Relaxed crystal structures

Gd2Pt6Cu2B (Amm2), relaxed in r2SCAN:
{"group": "Amm2", "cell": {"a": 4.002, "b": 17.093, "c": 5.277}, "sites": [["Gd", "4d", 0, 0.1192, 0], ["Pt", "2a", 0, 0, 0.4474], ["Pt", "2b", 0.5, 0, 0.8596], ["Pt", "4e", 0.5, 0.1094, 0.4699], ["Pt", "4e", 0.5, 0.2543, 0.2542], ["Cu", "4d", 0, 0.1999, 0.4982], ["B", "2b", 0.5, 0, 0.2544]]}

LaPt3B (P4mm), relaxed in r2SCAN:
{"group": "P4mm", "cell": {"a": 4.041, "c": 5.135}, "sites": [["La", "1a", 0, 0, 0], ["Pt", "2c", 0.5, 0, 0.5154], ["Pt", "1b", 0.5, 0.5, 0.1132], ["B", "1b", 0.5, 0.5, 0.6992]]}

IrPt2B2 (P63/mmc), relaxed in r2SCAN:
{"group": "P6_3/mmc", "cell": {"a": 2.975, "c": 15.693}, "sites": [["Ir", "2c", "1/3", "2/3", 0.25], ["Pt", "4f", "1/3", "2/3", 0.076], ["B", "4f", "1/3", "2/3", 0.6556]]}

OsPt2B2 (P63/mmc), relaxed in PBE:
{"group": "P6_3/mmc", "cell": {"a": 2.925, "c": 16.154}, "sites": [["Os", "2c", "1/3", "2/3", 0.25], ["Pt", "4f", "1/3", "2/3", 0.0751], ["B", "4f", "1/3", "2/3", 0.6587]]}

IrPt2B2 (R-3m), relaxed in r2SCAN:
{"group": "R-3m", "cell": {"a": 2.981, "c": 23.536}, "sites": [["Ir", "3a", 0, 0, 0], ["Pt", "6c", 0, 0, 0.116], ["B", "6c", 0, 0, 0.2694]]}

Pt6In4B (R-3m), relaxed in r2SCAN:
{"group": "R-3m", "cell": {"a": 5.614, "c": 22.085}, "sites": [["Pt", "18h", 0.5009, 0.4991, 0.1023], ["In", "6c", 0, 0, 0.1163], ["In", "6c", 0, 0, 0.3336], ["B", "3b", 0, 0, 0.5]]}

Pt6Pb4B (R-3m), relaxed in PBE:
{"group": "R-3m", "cell": {"a": 5.725, "c": 23.684}, "sites": [["Pt", "18h", 0.5058, 0.4942, 0.1136], ["Pb", "6c", 0, 0, 0.0801], ["Pb", "6c", 0, 0, 0.3373], ["B", "3b", 0, 0, 0.5]]}

Pt6In2Sn2B (R-3m), relaxed in r2SCAN:
{"group": "R-3m", "cell": {"a": 5.588, "c": 22.55}, "sites": [["Pt", "18h", 0.4993, 0.5007, 0.1004], ["In", "6c", 0, 0, 0.1239], ["Sn", "6c", 0, 0, 0.3329], ["B", "3b", 0, 0, 0.5]]}

Pt6Tl4B (R-3m), relaxed in r2SCAN:
{"group": "R-3m", "cell": {"a": 5.668, "c": 22.775}, "sites": [["Pt", "18h", 0.501, 0.499, 0.1047], ["Tl", "6c", 0, 0, 0.1085], ["Tl", "6c", 0, 0, 0.3338], ["B", "3b", 0, 0, 0.5]]}

Pt6In2Ga2B (R-3m), relaxed in r2SCAN:
{"group": "R-3m", "cell": {"a": 5.562, "c": 21.112}, "sites": [["Pt", "18h", 0.5004, 0.4996, 0.0963], ["In", "6c", 0, 0, 0.1158], ["Ga", "6c", 0, 0, 0.3338], ["B", "3b", 0, 0, 0.5]]}

Pt6In2Ga2B (R-3m), relaxed in r2SCAN:
{"group": "R-3m", "cell": {"a": 5.472, "c": 22.302}, "sites": [["Pt", "18h", 0.5018, 0.4982, 0.1031], ["Ga", "6c", 0, 0, 0.1196], ["In", "6c", 0, 0, 0.3341], ["B", "3b", 0, 0, 0.5]]}

Pt3B2 (R-3c), relaxed in r2SCAN:
{"group": "R-3c", "cell": {"a": 5.909, "c": 12.186}, "sites": [["Pt", "18e", 0.3245, 0, 0.25], ["B", "12c", 0, 0, 0.349]]}

PtB (P-3m1), relaxed in PBE:
{"group": "P-3m1", "cell": {"a": 3.013, "c": 6.53}, "sites": [["B", "2c", 0, 0, 0.1294], ["Pt", "2d", "1/3", "2/3", 0.3096]]}
